Relaxed structures: P63mc MoN(10-10) on Pnma SrZrO3(010)

1 cell of MoN(10-10) on 1 of SrZrO3(010), with [0001] along [001]; the film is strained by +2.6% and +1.6% in the plane and −1.6% along its normal. The learned potential PET-MAD placed the film on the substrate, for up to three pairs of terminations. DFT then relaxed up to 6 Å on each side of the interface, with the rest of the substrate held and the rest of the film rigid, and the same atoms of each slab alone.

The interface (24 Mo, 24 N, 30 O, 10 Sr and 10 Zr atoms), relaxed in r2SCAN+rVV10:
98
Lattice="5.782 0 0 0 5.8258 0 0 0 48" pbc="T T F"
O 3.272 2.736 7.137
O 5.402 5.648 7.136
Sr 3.007 0.238 7.281
Sr 5.671 3.154 7.285
O 1.163 1.737 8.883
O 1.73 4.651 8.882
Zr 0.014 0.02 9.137
Zr 2.879 2.931 9.137
O 4.058 1.171 9.438
O 4.616 4.085 9.439
O 0.414 0.118 11.233
Sr 5.761 2.729 11.248
O 2.478 3.032 11.234
Sr 2.914 5.641 11.247
O 4.118 1.238 12.959
O 4.555 4.151 12.959
Zr 0 0 13.272
Zr 2.891 2.913 13.272
O 1.227 1.675 13.585
O 1.664 4.588 13.585
Sr 2.855 0.178 15.322
O 3.312 2.806 15.322
Sr 0.036 3.091 15.322
O 5.361 5.718 15.322
O 1.227 1.675 17.06
O 1.664 4.588 17.06
Zr 0 0 17.373
Zr 2.891 2.913 17.373
O 4.118 1.238 17.686
O 4.555 4.151 17.686
O 0.42 0.107 19.424
Sr 5.746 2.735 19.424
O 2.47 3.02 19.424
Sr 2.927 5.648 19.424
O 4.146 1.264 21.131
O 4.527 4.177 21.131
Zr 2.905 2.909 21.474
Zr 5.769 5.822 21.474
O 1.276 1.626 21.766
O 1.616 4.539 21.766
Sr 2.825 0.148 23.435
Sr 0.068 3.06 23.436
O 3.406 2.836 23.537
O 5.269 5.749 23.538
O 1.385 1.546 24.918
O 1.509 4.459 24.918
Zr 0.115 0.059 25.551
Zr 2.779 2.972 25.551
O 4.338 1.509 26.376
O 4.339 4.422 26.376
N 1.344 0.071 27.36
N 1.554 2.984 27.36
Mo 2.876 1.375 28.175
Mo 0.018 1.644 28.174
Mo 0.023 4.289 28.177
Mo 2.881 4.557 28.173
N 4.44 0.056 28.806
N 4.24 2.968 28.807
N 1.486 1.541 29.703
N 1.413 4.454 29.703
Mo 2.889 0.013 30.443
Mo 0.009 2.925 30.443
Mo 5.77 0.163 30.5
Mo 2.91 3.075 30.503
N 4.298 1.545 31.304
N 4.385 4.455 31.304
N 1.555 0.065 32.133
N 1.342 2.977 32.136
Mo 5.777 1.371 32.945
Mo 2.914 4.283 32.941
Mo 2.886 1.664 32.962
Mo 0.025 4.576 32.965
N 4.216 0.053 33.745
N 4.451 2.967 33.757
N 1.395 1.511 34.601
N 1.488 4.436 34.602
Mo 2.876 2.901 35.288
Mo 5.771 5.813 35.284
Mo 2.881 0.137 35.506
Mo 5.767 3.046 35.507
N 4.378 1.521 36.21
N 4.275 4.434 36.21
N 1.339 0.073 37.061
N 1.531 2.986 37.059
Mo 2.866 1.424 37.843
Mo 0.008 4.338 37.845
Mo 0.033 1.629 37.87
Mo 2.843 4.54 37.866
N 4.412 0.073 38.601
N 4.243 2.985 38.6
N 1.46 1.535 39.734
N 1.407 4.449 39.739
Mo 2.957 0.038 40.102
Mo 5.697 2.949 40.105
Mo 5.627 0.143 40.194
Mo 3.03 3.061 40.195
N 4.288 1.547 40.882
N 4.363 4.46 40.883

The strained slab of P63mc MoN(10-10) alone (24 Mo and 24 N atoms), relaxed in r2SCAN+rVV10:
48
Lattice="5.782 0 0 0 5.8258 0 0 0 26.88" pbc="T T F"
N 1.412 0.111 6.739
N 1.5 3.024 6.739
Mo 2.798 1.448 7.478
Mo 0.098 1.663 7.489
Mo 0.113 4.361 7.479
Mo 2.812 4.575 7.489
N 4.413 0.106 7.89
N 4.279 3.019 7.891
N 1.469 1.584 9.027
N 1.441 4.497 9.027
Mo 2.907 0.104 9.718
Mo 0.003 3.016 9.718
Mo 5.762 0.142 9.767
Mo 2.93 3.055 9.769
N 4.326 1.586 10.563
N 4.367 4.496 10.563
N 1.562 0.111 11.399
N 1.346 3.023 11.402
Mo 0 1.414 12.21
Mo 2.892 1.707 12.227
Mo 2.92 4.326 12.207
Mo 0.03 4.619 12.23
N 4.221 0.096 13.01
N 4.456 3.01 13.023
N 1.4 1.554 13.866
N 1.493 4.479 13.867
Mo 5.777 0.03 14.55
Mo 2.882 2.944 14.553
Mo 2.886 0.179 14.771
Mo 5.772 3.089 14.773
N 4.383 1.564 15.476
N 4.281 4.477 15.476
N 1.345 0.116 16.326
N 1.536 3.03 16.324
Mo 2.871 1.467 17.108
Mo 0.038 1.672 17.136
Mo 0.013 4.381 17.11
Mo 2.848 4.583 17.131
N 4.417 0.116 17.866
N 4.248 3.028 17.866
N 1.466 1.578 19
N 1.412 4.492 19.004
Mo 2.962 0.082 19.367
Mo 5.702 2.992 19.37
Mo 5.632 0.186 19.459
Mo 3.036 3.104 19.46
N 4.293 1.59 20.148
N 4.368 4.503 20.148

The interface (24 Mo, 24 N, 30 O, 10 Sr and 10 Zr atoms), relaxed in r2SCAN+rVV10:
98
Lattice="5.782 0 0 0 5.8258 0 0 0 48" pbc="T T F"
O 3.272 2.736 7.139
O 5.402 5.648 7.138
Sr 3.007 0.238 7.283
Sr 5.671 3.154 7.287
O 1.163 1.737 8.885
O 1.73 4.651 8.884
Zr 0.014 0.02 9.139
Zr 2.879 2.931 9.139
O 4.058 1.171 9.44
O 4.616 4.085 9.441
O 0.414 0.118 11.235
O 2.478 3.032 11.236
Sr 2.914 5.641 11.249
Sr 5.761 2.729 11.25
O 4.118 1.238 12.961
O 4.555 4.151 12.961
Zr 0 0 13.274
Zr 2.891 2.913 13.274
O 1.227 1.675 13.587
O 1.664 4.588 13.587
Sr 2.855 0.178 15.325
O 3.312 2.806 15.325
Sr 0.036 3.091 15.325
O 5.361 5.718 15.325
O 1.227 1.675 17.062
O 1.664 4.588 17.062
Zr 0 0 17.375
Zr 2.891 2.913 17.375
O 4.118 1.238 17.688
O 4.555 4.151 17.688
O 0.42 0.107 19.426
Sr 5.746 2.735 19.426
O 2.47 3.02 19.426
Sr 2.927 5.648 19.426
O 4.146 1.264 21.133
O 4.527 4.178 21.133
Zr 2.905 2.91 21.475
Zr 5.768 5.823 21.476
O 1.275 1.627 21.767
O 1.616 4.54 21.767
Sr 2.824 0.15 23.436
Sr 0.067 3.063 23.436
O 3.407 2.836 23.539
O 5.267 5.749 23.539
O 1.38 1.548 24.919
O 1.512 4.461 24.919
Zr 0.114 0.058 25.552
Zr 2.778 2.97 25.551
O 4.327 1.491 26.379
O 4.347 4.404 26.378
N 1.343 0.085 27.361
N 1.548 2.997 27.361
Mo 2.87 1.367 28.161
Mo 0.014 1.631 28.176
Mo 0.021 4.278 28.159
Mo 2.878 4.544 28.176
N 4.433 0.047 28.816
N 4.242 2.96 28.816
N 1.511 1.584 29.711
N 1.381 4.497 29.71
Mo 2.89 0.032 30.456
Mo 5.773 0.232 30.49
Mo 0.003 2.945 30.459
Mo 2.902 3.146 30.488
N 4.245 1.584 31.307
N 4.427 4.496 31.309
N 1.5 0.076 32.14
N 1.394 2.988 32.14
Mo 5.779 1.457 32.852
Mo 2.885 4.371 32.855
Mo 2.889 1.606 33.074
Mo 5.775 4.516 33.075
N 4.291 0.08 33.759
N 4.392 2.981 33.76
N 1.334 1.538 34.614
N 1.568 4.452 34.602
Mo 2.894 0.221 35.416
Mo 2.923 2.84 35.396
Mo 0.033 3.133 35.419
Mo 0.003 5.753 35.399
N 4.458 1.526 36.219
N 4.234 4.439 36.218
N 1.409 0.075 37.07
N 1.506 2.991 37.07
Mo 2.9 1.461 37.832
Mo 0.019 4.376 37.833
Mo 0.066 1.598 37.923
Mo 2.854 4.508 37.919
N 4.396 0.078 38.609
N 4.302 2.989 38.608
N 1.492 1.545 39.725
N 1.418 4.457 39.732
Mo 3.002 0.024 40.141
Mo 5.694 2.934 40.144
Mo 5.673 0.168 40.169
Mo 3.028 3.085 40.168
N 4.293 1.55 40.891
N 4.399 4.464 40.889

The strained slab of P63mc MoN(10-10) alone (24 Mo and 24 N atoms), relaxed in r2SCAN+rVV10:
48
Lattice="5.782 0 0 0 5.8258 0 0 0 26.88" pbc="T T F"
N 1.394 0.13 6.74
N 1.502 3.043 6.741
Mo 2.78 1.429 7.456
Mo 0.075 1.647 7.499
Mo 0.118 4.341 7.455
Mo 2.823 4.562 7.498
N 4.412 0.112 7.908
N 4.268 3.026 7.906
N 1.508 1.643 9.025
N 1.389 4.556 9.025
Mo 2.907 0.125 9.734
Mo 5.775 3.039 9.735
Mo 5.766 0.235 9.759
Mo 2.915 3.148 9.756
N 4.252 1.637 10.565
N 4.426 4.549 10.567
N 1.503 0.131 11.397
N 1.398 3.044 11.396
Mo 0.001 1.506 12.109
Mo 2.888 4.419 12.113
Mo 2.892 1.655 12.331
Mo 5.778 4.564 12.333
N 4.294 0.129 13.017
N 4.395 3.029 13.018
N 1.337 1.587 13.872
N 1.571 4.501 13.86
Mo 2.898 0.27 14.673
Mo 2.926 2.888 14.653
Mo 0.036 3.182 14.677
Mo 0.006 5.802 14.656
N 4.461 1.575 15.477
N 4.237 4.488 15.476
N 1.412 0.124 16.328
N 1.509 3.04 16.328
Mo 2.903 1.509 17.089
Mo 0.022 4.425 17.09
Mo 0.069 1.647 17.181
Mo 2.857 4.557 17.177
N 4.4 0.127 17.867
N 4.305 3.037 17.866
N 1.495 1.594 18.983
N 1.421 4.506 18.989
Mo 3.005 0.072 19.398
Mo 5.676 0.216 19.427
Mo 5.697 2.982 19.402
Mo 3.031 3.134 19.425
N 4.297 1.598 20.149
N 4.402 4.513 20.147

The interface (24 Mo, 24 N, 30 O, 10 Sr and 10 Zr atoms), relaxed in r2SCAN+rVV10:
98
Lattice="5.782 0 0 0 5.8258 0 0 0 48" pbc="T T F"
O 4.189 1.306 7.088
O 4.484 4.22 7.082
Zr 5.714 0.023 7.36
Zr 2.957 2.938 7.36
O 1.35 1.535 7.583
O 1.542 4.449 7.584
Sr 2.829 0.134 9.204
Sr 0.061 3.045 9.202
O 3.302 2.832 9.314
O 5.373 5.742 9.313
O 1.225 1.672 11.04
O 1.665 4.585 11.041
Zr 2.884 2.901 11.371
Zr 0.005 5.813 11.372
O 4.118 1.238 11.671
O 4.555 4.151 11.671
O 0.42 0.107 13.409
Sr 5.746 2.735 13.409
O 2.47 3.02 13.409
Sr 2.927 5.648 13.409
O 4.118 1.238 15.146
O 4.555 4.151 15.146
Zr 0 0 15.459
Zr 2.891 2.913 15.459
O 1.227 1.675 15.772
O 1.664 4.588 15.772
Sr 2.855 0.178 17.51
O 3.312 2.806 17.51
Sr 0.036 3.091 17.51
O 5.361 5.718 17.51
O 1.227 1.675 19.248
O 1.664 4.588 19.248
Zr 0 0 19.561
Zr 2.891 2.913 19.561
O 4.118 1.238 19.874
O 4.555 4.151 19.874
O 0.413 0.092 21.602
Sr 5.765 2.727 21.58
O 2.479 3.005 21.602
Sr 2.909 5.64 21.58
O 4.131 1.221 23.334
O 4.545 4.134 23.334
Zr 2.909 2.896 23.672
Zr 5.767 5.809 23.672
O 1.273 1.602 23.911
O 1.621 4.515 23.91
Sr 2.876 0.147 25.458
Sr 0.019 3.06 25.458
O 3.328 2.771 25.715
O 5.35 5.684 25.716
N 1.443 1.318 27.415
N 1.456 4.231 27.416
Mo 2.704 2.762 27.831
Mo 0.195 5.675 27.83
Mo 5.763 2.723 28.472
Mo 2.917 5.636 28.471
N 4.333 1.281 28.837
N 4.348 4.195 28.836
N 1.577 2.758 29.844
N 1.324 5.67 29.844
Mo 2.895 1.185 30.643
Mo 0.005 4.1 30.643
Mo 5.778 1.411 30.668
Mo 2.905 4.325 30.668
N 4.214 2.748 31.416
N 4.468 5.662 31.417
N 1.417 1.284 32.262
N 1.484 4.197 32.262
Mo 0.002 2.805 32.965
Mo 2.889 5.717 32.968
Mo 2.894 2.656 33.187
Mo 5.78 5.572 33.188
N 4.397 1.281 33.873
N 4.296 4.182 33.872
N 1.339 2.724 34.727
N 1.572 5.636 34.716
Mo 0.038 1.129 35.532
Mo 2.928 1.422 35.509
Mo 2.899 4.041 35.529
Mo 0.008 4.334 35.512
N 4.463 2.735 36.333
N 4.239 5.649 36.331
N 1.511 1.271 37.183
N 1.413 4.187 37.183
Mo 2.905 2.801 37.945
Mo 0.024 5.711 37.946
Mo 0.071 2.663 38.036
Mo 2.859 5.579 38.033
N 4.307 1.273 38.721
N 4.402 4.184 38.722
N 1.497 2.716 39.839
N 1.423 5.631 39.845
Mo 3.033 1.177 40.281
Mo 5.699 1.328 40.257
Mo 5.678 4.094 40.282
Mo 3.007 4.238 40.254
N 4.298 2.712 41.005
N 4.404 5.623 41.002
